Relaxed crystal structures

TiWO5 (P4/n), relaxed in r2SCAN:
{"group": "P4/n", "origin": 2, "cell": {"a": 6.804, "c": 4.067}, "sites": [["W", "2b", 0.25, 0.75, 0.5], ["Ti", "2c", 0.25, 0.25, 0.8246], ["O", "2c", 0.25, 0.25, 0.2359], ["O", "8g", 0.2854, 0.538, 0.7465]]}

MnTi3O8 (P-4m2), relaxed in r2SCAN:
{"group": "P-4m2", "cell": {"a": 3.752, "c": 9.485}, "sites": [["Mn", "1a", 0, 0, 0], ["Ti", "1c", 0.5, 0.5, 0.5], ["Ti", "2g", 0, 0.5, 0.2437], ["O", "2e", 0, 0, 0.1979], ["O", "2f", 0.5, 0.5, 0.2899], ["O", "2g", 0, 0.5, 0.036], ["O", "2g", 0, 0.5, 0.4548]]}

MnTi4O10 (I41/a), relaxed in r2SCAN:
{"group": "I4_1/a", "origin": 1, "cell": {"a": 8.422, "c": 9.423}, "sites": [["Mn", "4a", 0, 0, 0], ["Ti", "16f", 0.1995, 0.102, 0.2464], ["O", "8e", 0, 0, 0.2], ["O", "16f", 0.1987, 0.0973, 0.0348], ["O", "16f", 0.1977, 0.101, 0.4554]]}

NiTi4O10 (I41/a), relaxed in r2SCAN:
{"group": "I4_1/a", "origin": 1, "cell": {"a": 8.402, "c": 9.392}, "sites": [["Ni", "4a", 0, 0, 0], ["Ti", "16f", 0.2001, 0.1008, 0.2433], ["O", "8e", 0, 0, 0.197], ["O", "16f", 0.1976, 0.0969, 0.0337], ["O", "16f", 0.196, 0.1008, 0.4541]]}

NiTi8O18 (C2/m), relaxed in r2SCAN:
{"group": "C2/m", "cell": {"a": 10.158, "b": 11.313, "c": 11.314, "beta": 111.7}, "sites": [["Ni", "4i", 0.1164, 0, 0.1207], ["Ti", "4i", 0.1243, 0, 0.4528], ["Ti", "4i", 0.1296, 0, 0.7929], ["Ti", "8j", 0.1194, 0.3313, 0.1247], ["Ti", "8j", 0.1242, 0.3335, 0.4573], ["Ti", "8j", 0.1332, 0.3349, 0.7931], ["O", "4i", 0.3141, 0, 0.1871], ["O", "4i", 0.3312, 0, 0.5259], ["O", "4i", 0.3349, 0, 0.8647], ["O", "8j", 0.3285, 0.3302, 0.1952], ["O", "8j", 0.3351, 0.3328, 0.5292], ["O", "8j", 0.3454, 0.3361, 0.8642], ["O", "4i", 0.9183, 0, 0.0537], ["O", "4i", 0.9161, 0, 0.3867], ["O", "4i", 0.9175, 0, 0.7274], ["O", "8j", 0.9135, 0.3345, 0.0553], ["O", "8j", 0.9146, 0.3353, 0.3887], ["O", "8j", 0.9215, 0.3394, 0.7229]]}

Cu2Ti6O13 (C2/m), relaxed in r2SCAN:
{"group": "C2/m", "cell": {"a": 15.67, "b": 3.724, "c": 9.272, "beta": 99.17}, "sites": [["Cu", "4i", 0.9734, 0, 0.3492], ["Ti", "4i", 0.1124, 0, 0.0868], ["Ti", "4i", 0.1712, 0, 0.4329], ["Ti", "4i", 0.2321, 0, 0.7799], ["O", "2a", 0, 0, 0], ["O", "4i", 0.2372, 0, 0.245], ["O", "4i", 0.0771, 0, 0.2904], ["O", "4i", 0.2953, 0, 0.5711], ["O", "4i", 0.1363, 0, 0.6154], ["O", "4i", 0.3553, 0, 0.8845], ["O", "4i", 0.1686, 0, 0.919]]}

NiTi11O24 (Pmma), relaxed in r2SCAN:
{"group": "Pmma", "cell": {"a": 6.473, "b": 8.839, "c": 12.919}, "sites": [["Ni", "2e", 0.25, 0, 0.1247], ["Ti", "4k", 0.25, 0.3304, 0.1241], ["Ti", "2e", 0.25, 0, 0.6194], ["Ti", "4k", 0.25, 0.3327, 0.6268], ["Ti", "2f", 0.25, 0.5, 0.3791], ["Ti", "4k", 0.25, 0.1683, 0.3696], ["Ti", "2f", 0.25, 0.5, 0.8755], ["Ti", "4k", 0.25, 0.1627, 0.8769], ["O", "2e", 0.25, 0, 0.2707], ["O", "2e", 0.25, 0, 0.9789], ["O", "4k", 0.25, 0.3345, 0.2769], ["O", "4k", 0.25, 0.333, 0.9728], ["O", "2e", 0.25, 0, 0.7801], ["O", "2e", 0.25, 0, 0.4698], ["O", "4k", 0.25, 0.3308, 0.778], ["O", "4k", 0.25, 0.3316, 0.4723], ["O", "4j", 0.5547, 0.5, 0.3749], ["O", "8l", 0.5546, 0.1659, 0.3747], ["O", "4j", 0.5538, 0.5, 0.8752], ["O", "8l", 0.5586, 0.1615, 0.8753]]}

Ti4GeO10 (I41/a), relaxed in r2SCAN:
{"group": "I4_1/a", "origin": 1, "cell": {"a": 8.395, "c": 9.57}, "sites": [["Ge", "4a", 0, 0, 0], ["Ti", "16f", 0.1979, 0.1048, 0.2503], ["O", "8e", 0, 0, 0.197], ["O", "16f", 0.1975, 0.0984, 0.037], ["O", "16f", 0.1966, 0.1016, 0.4533]]}

NiTi11O24 (Pmma), relaxed in r2SCAN+U:
{"group": "Pmma", "cell": {"a": 6.474, "b": 8.877, "c": 12.912}, "sites": [["Ni", "2e", 0.25, 0, 0.125], ["Ti", "4k", 0.25, 0.3303, 0.1243], ["Ti", "2e", 0.25, 0, 0.6225], ["Ti", "4k", 0.25, 0.3327, 0.6257], ["Ti", "2f", 0.25, 0.5, 0.377], ["Ti", "4k", 0.25, 0.1674, 0.3709], ["Ti", "2f", 0.25, 0.5, 0.8743], ["Ti", "4k", 0.25, 0.1632, 0.8776], ["O", "2e", 0.25, 0, 0.2712], ["O", "2e", 0.25, 0, 0.9788], ["O", "4k", 0.25, 0.3344, 0.2769], ["O", "4k", 0.25, 0.3327, 0.9726], ["O", "2e", 0.25, 0, 0.7797], ["O", "2e", 0.25, 0, 0.4698], ["O", "4k", 0.25, 0.3306, 0.7781], ["O", "4k", 0.25, 0.3319, 0.4722], ["O", "4j", 0.5549, 0.5, 0.3748], ["O", "8l", 0.5548, 0.166, 0.3748], ["O", "4j", 0.5541, 0.5, 0.8753], ["O", "8l", 0.5587, 0.1613, 0.8752]]}

NiTi11O24 (Pmmm), relaxed in r2SCAN:
{"group": "Pmmm", "cell": {"a": 6.474, "b": 8.841, "c": 12.911}, "sites": [["Ni", "2m", 0, 0.3361, 0], ["Ti", "1a", 0, 0, 0], ["Ti", "1f", 0.5, 0.5, 0], ["Ti", "2o", 0.5, 0.17, 0], ["Ti", "1c", 0, 0, 0.5], ["Ti", "2n", 0, 0.3336, 0.5], ["Ti", "1h", 0.5, 0.5, 0.5], ["Ti", "2p", 0.5, 0.1658, 0.5], ["Ti", "2s", 0.5, 0, 0.2483], ["Ti", "4v", 0.5, 0.3337, 0.2506], ["Ti", "2r", 0, 0.5, 0.2431], ["Ti", "4u", 0, 0.1668, 0.2481], ["O", "2q", 0, 0, 0.1515], ["O", "4u", 0, 0.3339, 0.1457], ["O", "2q", 0, 0, 0.3468], ["O", "4u", 0, 0.3339, 0.3446], ["O", "2s", 0.5, 0, 0.0969], ["O", "4v", 0.5, 0.3349, 0.0976], ["O", "2s", 0.5, 0, 0.4022], ["O", "4v", 0.5, 0.3334, 0.4022], ["O", "2k", 0.1866, 0.5, 0], ["O", "4y", 0.1921, 0.1719, 0], ["O", "2l", 0.1952, 0.5, 0.5], ["O", "4z", 0.1951, 0.1672, 0.5], ["O", "4x", 0.3047, 0.5, 0.2497], ["O", "8A", 0.3044, 0.1666, 0.2493]]}

NiTi11O24 (C2/m), relaxed in r2SCAN:
{"group": "C2/m", "cell": {"a": 10.192, "b": 11.317, "c": 15.094, "beta": 111.64}, "sites": [["Ni", "4i", 0.1161, 0, 0.0905], ["Ti", "4i", 0.1245, 0, 0.3391], ["Ti", "4i", 0.1241, 0, 0.5923], ["Ti", "4i", 0.1301, 0, 0.8458], ["Ti", "8j", 0.1189, 0.3313, 0.0936], ["Ti", "8j", 0.1223, 0.3342, 0.3424], ["Ti", "8j", 0.1264, 0.3327, 0.5936], ["Ti", "8j", 0.1341, 0.3348, 0.8453], ["O", "4i", 0.3131, 0, 0.1395], ["O", "4i", 0.3312, 0, 0.3966], ["O", "4i", 0.3334, 0, 0.6442], ["O", "4i", 0.3349, 0, 0.8984], ["O", "8j", 0.3274, 0.3301, 0.1459], ["O", "8j", 0.3327, 0.3338, 0.3947], ["O", "8j", 0.3354, 0.3326, 0.6481], ["O", "8j", 0.3456, 0.336, 0.8981], ["O", "4i", 0.9185, 0, 0.0403], ["O", "4i", 0.9162, 0, 0.2886], ["O", "4i", 0.9171, 0, 0.5428], ["O", "4i", 0.9179, 0, 0.7962], ["O", "8j", 0.9136, 0.3345, 0.0413], ["O", "8j", 0.9131, 0.336, 0.2911], ["O", "8j", 0.9175, 0.3323, 0.5422], ["O", "8j", 0.9231, 0.3396, 0.7925]]}
